Relaxed structures from a DFT study of AlMe2Cl adsorbed on a free sheet of graphene

They can include metastable forms and reference structures, such as a clean host or a free molecule. Learned potentials proposed many of the starting structures, and made any amorphous part.

A slab (AlC52ClH6), relaxed in r2SCAN+rVV10 with the first atom held:
60
Lattice="12.2736 0 0 -6.1368 10.6293 0 0 0 21" pbc="T T F"
C 0 0 5.001
C 2.454 0 5
C 4.909 0 5.001
C 7.364 0 4.998
C 9.818 0 4.997
C 0.001 1.417 4.992
C 2.454 1.417 4.993
C 4.909 1.417 4.999
C 7.364 1.417 4.992
C 9.817 1.417 4.99
C 1.227 2.126 4.985
C 3.682 2.126 4.997
C 6.136 2.126 4.997
C 8.591 2.126 4.984
C 11.046 2.124 5
C -1.228 3.545 5.009
C 1.228 3.544 4.987
C 3.682 3.543 4.997
C 6.136 3.543 4.997
C 8.591 3.544 4.988
C -2.457 4.254 4.997
C 0.002 4.254 4.996
C 2.455 4.252 4.994
C 4.909 4.252 5
C 7.363 4.252 4.995
C -2.455 5.67 4.992
C 0 5.671 4.991
C 2.454 5.67 4.999
C 4.909 5.669 5.004
C 7.364 5.67 5
C -3.682 6.378 4.997
C -1.228 6.378 4.99
C 1.227 6.378 4.996
C 3.682 6.378 5.005
C 6.137 6.378 5.005
C -3.682 7.795 5.002
C -1.228 7.794 4.997
C 1.227 7.795 5
C 3.682 7.795 5.006
C 6.137 7.795 5.007
C -4.91 8.504 5.005
C -2.455 8.503 5.001
C -0.001 8.503 5
C 2.454 8.504 5.003
C 4.909 8.504 5.008
C -4.909 9.921 5.003
C -2.455 9.921 5.002
C 0 9.921 5.001
C 2.454 9.921 5
C 4.909 9.921 5.004
H 8.558 2.859 7.839
H 1.354 2.985 7.849
H 9.407 1.306 7.913
H 0.578 1.392 7.894
Al -1.19 3.242 8.157
C 9.382 2.323 8.312
C 0.552 2.403 8.308
Cl -1.24 5.357 8.328
H 9.133 2.242 9.377
H 0.797 2.317 9.374

A slab (AlC52ClH6), relaxed in r2SCAN+rVV10 with the first atom held:
60
Lattice="12.2736 0 0 -6.1368 10.6293 0 0 0 21" pbc="T T F"
C 0 0 5.001
C 2.454 0 4.994
C 4.909 0 4.986
C 7.363 0 4.975
C 9.818 0 4.982
C 0 1.417 4.999
C 2.454 1.417 4.993
C 4.909 1.417 4.986
C 7.364 1.417 4.981
C 9.818 1.417 4.988
C -1.228 2.126 4.994
C 1.227 2.126 4.993
C 3.681 2.126 4.987
C 6.136 2.126 4.982
C 8.591 2.126 4.984
C -1.228 3.543 4.988
C 1.227 3.543 4.982
C 3.682 3.543 4.979
C 6.137 3.543 4.98
C 8.591 3.543 4.984
C -2.455 4.252 4.984
C -0.001 4.252 4.983
C 2.454 4.251 4.971
C 4.909 4.252 4.977
C 7.364 4.252 4.979
C -2.456 5.669 4.981
C -0.001 5.669 4.975
C 2.453 5.668 4.964
C 4.911 5.668 4.972
C 7.364 5.669 4.973
C -3.683 6.378 4.977
C -1.228 6.378 4.979
C 1.227 6.377 4.966
C 3.682 6.376 4.975
C 6.137 6.378 4.965
C -3.683 7.795 4.98
C -1.228 7.795 4.979
C 1.226 7.795 4.969
C 3.683 7.796 4.981
C 6.137 7.795 4.967
C -4.91 8.503 4.979
C -2.456 8.503 4.984
C -0.001 8.504 4.976
C 2.453 8.505 4.97
C 4.912 8.504 4.977
C -4.91 9.92 4.994
C -2.455 9.921 4.988
C 0 9.921 4.979
C 2.454 9.921 4.97
C 4.91 9.921 4.989
H 3.199 4.844 7.83
H 3.229 9.893 7.833
H 1.621 5.649 7.873
H 1.645 9.102 7.876
Al 3.514 7.365 8.177
C 2.626 5.645 8.303
Cl 5.63 7.344 8.321
C 2.65 9.097 8.306
H 2.52 5.378 9.36
H 2.546 9.366 9.363

A slab (AlC52ClH6), relaxed in r2SCAN+rVV10 with the first atom held:
60
Lattice="12.2736 0 0 -6.1368 10.6293 0 0 0 21" pbc="T T F"
C 0 0 5.001
C 2.454 0 5.007
C 4.909 0 5.011
C 7.363 0 5.011
C 9.818 0 5.009
C 0 1.417 5.005
C 2.454 1.417 5.005
C 4.909 1.417 5.009
C 7.363 1.417 5.014
C 9.818 1.417 5.013
C -1.228 2.125 5.011
C 1.227 2.125 5.004
C 3.681 2.126 5.003
C 6.136 2.125 5.011
C 8.591 2.125 5.016
C -1.228 3.542 5.013
C 1.227 3.542 5.003
C 3.681 3.542 4.997
C 6.136 3.542 5.008
C 8.591 3.542 5.016
C 2.454 4.25 4.999
C 4.909 4.25 5.002
C -2.455 4.251 5.016
C 0 4.251 5.008
C 7.363 4.251 5.013
C -2.455 5.668 5.014
C -0.001 5.668 5.005
C 2.452 5.666 5.008
C 4.911 5.666 5.01
C 7.364 5.668 5.009
C -3.683 6.377 5.011
C -1.228 6.377 5.01
C 1.226 6.377 4.999
C 3.681 6.376 5.023
C 6.137 6.377 5.002
C -3.683 7.794 5.009
C -1.228 7.794 5.01
C 1.226 7.794 4.997
C 3.682 7.797 5.012
C 6.137 7.794 4.997
C -4.91 8.503 5.003
C -2.455 8.503 5.011
C -0.001 8.503 5.005
C 2.453 8.504 5.002
C 4.91 8.504 5.001
C -4.91 9.92 5.003
C -2.455 9.92 5.01
C -0.001 9.92 5.01
C 2.454 9.921 5.007
C 4.909 9.921 5.002
H 1.092 6.818 7.858
H 6.164 6.842 7.862
H 1.885 8.402 7.913
H 5.355 8.417 7.923
Al 3.629 6.521 8.165
Cl 3.633 4.405 8.334
C 1.9 7.388 8.32
C 5.351 7.402 8.327
H 1.657 7.469 9.386
H 5.594 7.483 9.393

A slab (AlC52ClH6), relaxed in r2SCAN+rVV10 with the first atom held:
60
Lattice="12.2736 0 0 -6.1368 10.6293 0 0 0 21" pbc="T T F"
C 0 0 5.001
C 2.455 0 5.005
C 4.909 0 4.996
C 9.819 0 4.988
C 0 1.417 5.002
C 2.455 1.417 5.004
C 4.909 1.417 4.99
C 7.365 1.417 4.994
C 9.82 1.417 4.988
C -1.227 2.126 4.998
C 1.227 2.126 5.007
C 3.682 2.126 4.999
C 6.135 2.127 4.991
C 8.594 2.127 4.982
C -1.227 3.543 5.001
C 1.227 3.543 5.011
C 3.682 3.543 5.006
C 6.137 3.544 4.993
C 8.593 3.544 4.98
C -2.455 4.252 4.993
C 0 4.251 5.01
C 2.455 4.251 5.012
C 4.91 4.252 5.004
C 7.365 4.252 4.989
C -2.454 5.668 5.002
C 0 5.668 5.012
C 2.455 5.669 5.013
C 4.91 5.669 5.008
C 7.365 5.668 5.001
C -3.682 6.377 5.004
C -1.227 6.377 5.009
C 1.228 6.377 5.012
C 3.682 6.377 5.01
C 6.137 6.377 5.006
C -3.682 7.794 5.008
C -1.227 7.794 5.009
C 1.228 7.794 5.006
C 3.682 7.794 5.004
C 6.137 7.794 5.007
C -4.909 8.503 5.008
C -2.455 8.503 5.008
C 0 8.502 5.005
C 2.455 8.503 4.997
C 4.91 8.503 5.004
C -4.909 9.92 5.006
C -2.455 9.92 5.005
C 0 9.92 4.996
C 2.456 9.919 4.985
C 4.91 9.92 4.998
C 1.228 10.627 4.989
H 5.2 2.8 7.811
H 4.752 1.09 7.93
H 1.217 9.465 7.86
H 2.862 10.124 7.857
Al 7.291 1.377 8.217
C 5.416 1.861 8.327
C 1.875 10.208 8.318
Cl 8.68 2.973 8.382
H 5.143 2.009 9.378
H 1.993 9.927 9.37
